Relaxed surfaces of Hf9Ti3Os8Pd8 (C2/m)

Miller indices refer to the conventional cell with roughly a = 9.1 Å, b = 9.1 Å, c = 11.2 Å, beta = 101.8°. A slab's termination, or an adsorbate's site, needn't be the most stable one. Unless it was free, the lattice is the bulk crystal's, which may come from another functional.

A (001) slab (9 Hf, 8 Os, 8 Pd and 3 Ti atoms), relaxed in r2SCAN:
28
Lattice="6.4685 0 0 -0.0001 6.4685 0 0 0 24.3146" pbc="T T F"
Pd 3.235 0.003 7.414
Pd 6.465 0.003 7.414
Pd 3.235 3.233 7.415
Pd 6.465 3.233 7.414
Hf 1.616 1.618 8.97
Hf 4.851 1.618 8.95
Hf 1.616 4.852 8.965
Hf 4.851 4.852 8.97
Os 0.019 3.255 10.612
Os 3.213 3.255 10.611
Os 0.019 6.449 10.611
Os 3.213 6.449 10.612
Ti 1.616 1.618 12.157
Hf 4.85 1.618 12.157
Ti 1.616 4.852 12.157
Ti 4.85 4.852 12.157
Os 0.019 3.255 13.703
Os 3.213 3.255 13.703
Os 0.019 6.449 13.703
Os 3.213 6.449 13.703
Hf 1.616 1.618 15.345
Hf 1.616 4.852 15.35
Hf 4.85 4.852 15.345
Hf 4.85 1.618 15.364
Pd 3.236 0.003 16.9
Pd 6.466 0.003 16.9
Pd 3.236 3.233 16.901
Pd 6.466 3.233 16.9
